Relaxed structures: Pnma Sn2S3(001) on P42/nmc ZrO2(001)

2 cells of Sn2S3(001) on 5 of ZrO2(001), with [010] along [100]; the film is strained by +0.4% and −4.2% in the plane and +2.4% along its normal. The learned potential PET-MAD placed the film on the substrate, for up to three pairs of terminations. DFT then relaxed up to 6 Å on each side of the interface, with the rest of the substrate held and the rest of the film rigid, and the same atoms of each slab alone.

The interface (70 O, 48 S, 32 Sn and 35 Zr atoms), relaxed in r2SCAN+rVV10:
185
Lattice="3.5958 0 0 0 17.9792 0 0 0 60.48" pbc="T T F"
O 1.779 0.008 6.655
O 1.779 3.603 6.655
O 1.779 7.199 6.655
O 1.779 10.795 6.655
O 1.779 14.391 6.655
Zr 1.781 1.804 7.603
Zr 1.781 5.4 7.603
Zr 1.781 8.995 7.603
Zr 1.781 12.591 7.603
Zr 1.781 16.187 7.603
O 3.58 1.808 8.54
O 3.58 5.404 8.54
O 3.58 9 8.54
O 3.58 12.596 8.54
O 3.58 16.191 8.54
O 1.781 0.009 9.272
O 1.781 3.605 9.272
O 1.781 7.201 9.272
O 1.781 10.796 9.272
O 1.781 14.392 9.272
Zr 3.577 0.001 10.242
Zr 3.577 3.597 10.242
Zr 3.577 7.193 10.242
Zr 3.577 10.789 10.242
Zr 3.577 14.385 10.242
O 3.589 1.799 11.248
O 3.589 5.395 11.248
O 3.589 8.991 11.248
O 3.589 12.587 11.248
O 3.589 16.183 11.248
O 1.796 0 11.852
O 1.796 3.596 11.852
O 1.796 7.192 11.852
O 1.796 10.788 11.852
O 1.796 14.384 11.852
Zr 1.798 1.798 12.862
Zr 1.798 5.394 12.862
Zr 1.798 8.99 12.862
Zr 1.798 12.585 12.862
Zr 1.798 16.181 12.862
O 0 1.798 13.903
O 0 5.394 13.903
O 0 8.99 13.903
O 0 12.585 13.903
O 0 16.181 13.903
O 1.798 0 14.421
O 1.798 3.596 14.421
O 1.798 7.192 14.421
O 1.798 10.787 14.421
O 1.798 14.383 14.421
Zr 0 0 15.462
Zr 0 3.596 15.462
Zr 0 7.192 15.462
Zr 0 10.787 15.462
Zr 0 14.383 15.462
O 0 1.798 16.503
O 0 5.394 16.503
O 0 8.99 16.503
O 0 12.585 16.503
O 0 16.181 16.503
O 1.798 0 17.022
O 1.798 3.596 17.022
O 1.798 7.192 17.022
O 1.798 10.787 17.022
O 1.798 14.383 17.022
Zr 1.798 1.798 18.063
Zr 1.798 5.394 18.063
Zr 1.798 8.99 18.063
Zr 1.798 12.585 18.063
Zr 1.798 16.181 18.063
O 3.594 1.766 19.079
O 0.003 5.413 19.072
O 3.593 9.035 19.079
O 3.594 12.601 19.081
O 0.001 16.166 19.087
O 1.792 3.58 19.644
O 1.78 7.223 19.628
O 1.794 10.816 19.693
O 1.787 14.384 19.701
O 1.795 17.96 19.69
Zr 3.582 7.169 20.65
Zr 0.014 0.017 20.683
Zr 0.011 3.576 20.673
Zr 0.014 10.792 20.675
Zr 0.003 14.38 20.697
O 3.544 1.793 21.646
O 3.389 5.38 21.587
O 3.496 8.987 21.653
O 3.493 12.575 21.663
O 3.434 16.196 21.693
O 1.642 3.629 22.347
O 1.652 7.131 22.278
O 1.607 0.042 22.442
O 1.602 14.386 22.426
O 1.594 10.753 22.454
Zr 2.063 5.378 23.315
Zr 1.465 8.894 23.268
Zr 1.66 16.219 23.295
Zr 1.378 1.878 23.412
Zr 1.483 12.567 23.372
O 3.282 8.394 24.142
O 3.21 2.268 24.218
O 0.247 5.44 24.244
O 3.307 12.638 24.287
O 3.446 16.105 24.305
S 1.504 0.387 25.874
S 1.487 9.986 25.915
Sn 3.292 8.149 26.441
Sn 3.325 16.657 26.66
S 3.291 3.506 27.46
S 3.294 12.637 27.598
Sn 1.499 1.87 28.222
Sn 1.495 10.978 28.357
S 3.298 0.303 28.997
S 3.294 9.364 29.021
S 1.494 6.342 29.059
S 1.499 15.37 29.131
Sn 3.294 4.742 29.842
Sn 3.296 13.761 29.906
S 1.497 3.065 30.555
S 1.497 12.1 30.673
Sn 1.5 7.6 31.527
Sn 1.5 16.59 31.527
S 3.298 5.848 32.171
S 3.298 14.838 32.171
S 3.296 1.363 33.24
S 3.296 10.353 33.24
Sn 1.499 3.109 33.888
Sn 1.499 12.098 33.888
S 1.494 7.585 34.779
S 1.494 16.575 34.779
Sn 3.295 0.255 35.526
Sn 3.295 9.244 35.526
S 1.497 1.843 36.324
S 3.294 4.759 36.308
S 1.497 10.833 36.324
S 3.294 13.749 36.308
Sn 1.498 6.353 37.098
Sn 1.498 15.342 37.098
S 3.298 8.009 37.847
S 3.298 16.998 37.847
Sn 3.294 3.497 38.742
Sn 3.294 12.487 38.742
S 1.495 5.251 39.385
S 1.495 14.24 39.385
S 1.497 0.745 40.459
S 1.497 9.734 40.459
Sn 3.295 7.991 41.111
Sn 3.295 16.98 41.111
S 3.299 3.514 42.001
S 3.299 12.503 42.001
Sn 1.499 1.853 42.748
Sn 1.499 10.843 42.748
S 3.296 0.263 43.546
S 1.5 6.343 43.529
S 3.296 9.253 43.546
S 1.5 15.333 43.529
Sn 3.297 4.75 44.323
Sn 3.297 13.74 44.323
S 1.497 3.093 45.067
S 1.497 12.083 45.067
Sn 1.5 7.6 45.969
Sn 1.5 16.59 45.969
S 3.298 5.848 46.613
S 3.298 14.838 46.613
S 3.296 1.363 47.682
S 3.296 10.353 47.682
Sn 1.499 3.109 48.33
Sn 1.499 12.098 48.33
S 1.498 7.572 49.24
S 1.498 16.561 49.24
Sn 3.298 0.247 49.972
Sn 3.298 9.237 49.972
S 1.498 1.865 50.727
S 1.498 10.854 50.727
S 3.296 4.813 50.813
S 3.296 13.803 50.813
Sn 1.5 6.448 51.609
Sn 1.5 15.437 51.609
S 3.297 8.111 52.309
S 3.297 17.1 52.309
Sn 3.298 3.561 53.131
Sn 3.298 12.551 53.131
S 1.498 5.278 53.861
S 1.498 14.268 53.861

The strained slab of Pnma Sn2S3(001) alone (48 S and 32 Sn atoms), relaxed in r2SCAN+rVV10:
80
Lattice="3.5958 0 0 0 17.9792 0 0 0 40.96" pbc="T T F"
S 1.505 0.83 6.539
S 1.505 9.821 6.539
Sn 3.303 8.1 7.266
Sn 3.303 17.089 7.266
S 3.303 3.655 8.095
S 3.303 12.648 8.095
Sn 1.504 1.988 8.791
Sn 1.505 10.98 8.79
S 3.302 0.357 9.591
S 3.303 9.349 9.59
S 1.505 6.396 9.664
S 1.505 15.39 9.662
Sn 3.303 4.78 10.432
Sn 3.303 13.774 10.431
S 1.504 3.105 11.157
S 1.505 12.099 11.155
Sn 1.505 7.629 12.081
Sn 1.505 16.618 12.081
S 3.303 5.877 12.725
S 3.303 14.866 12.725
S 3.302 1.392 13.794
S 3.302 10.381 13.794
Sn 1.505 3.137 14.442
Sn 1.505 12.127 14.442
S 1.5 7.614 15.332
S 1.5 16.603 15.332
Sn 3.3 0.283 16.08
Sn 3.3 9.273 16.08
S 1.503 1.872 16.878
S 3.3 4.788 16.861
S 1.503 10.861 16.878
S 3.3 13.777 16.861
Sn 1.504 6.381 17.651
Sn 1.504 15.371 17.651
S 3.303 8.037 18.401
S 3.303 17.027 18.401
Sn 3.299 3.526 19.296
Sn 3.299 12.515 19.296
S 1.5 5.279 19.939
S 1.5 14.269 19.939
S 1.503 0.773 21.013
S 1.503 9.763 21.013
Sn 3.3 8.019 21.665
Sn 3.3 17.009 21.665
S 3.304 3.542 22.554
S 3.304 12.532 22.554
Sn 1.504 1.881 23.302
Sn 1.504 10.871 23.302
S 3.301 0.292 24.099
S 1.505 6.372 24.082
S 3.301 9.281 24.099
S 1.505 15.361 24.082
Sn 3.302 4.779 24.877
Sn 3.302 13.768 24.877
S 1.503 3.122 25.621
S 1.503 12.111 25.621
Sn 1.505 7.629 26.522
Sn 1.505 16.618 26.522
S 3.303 5.877 27.166
S 3.303 14.866 27.166
S 3.302 1.392 28.235
S 3.302 10.381 28.235
Sn 1.505 3.137 28.883
Sn 1.505 12.127 28.883
S 1.503 7.6 29.794
S 1.503 16.59 29.794
Sn 3.303 0.276 30.526
Sn 3.303 9.265 30.526
S 1.504 1.893 31.281
S 1.504 10.883 31.281
S 3.301 4.841 31.367
S 3.301 13.831 31.367
Sn 1.505 6.476 32.163
Sn 1.505 15.466 32.163
S 3.303 8.139 32.863
S 3.303 17.129 32.863
Sn 3.303 3.59 33.685
Sn 3.303 12.579 33.685
S 1.503 5.306 34.414
S 1.503 14.296 34.414
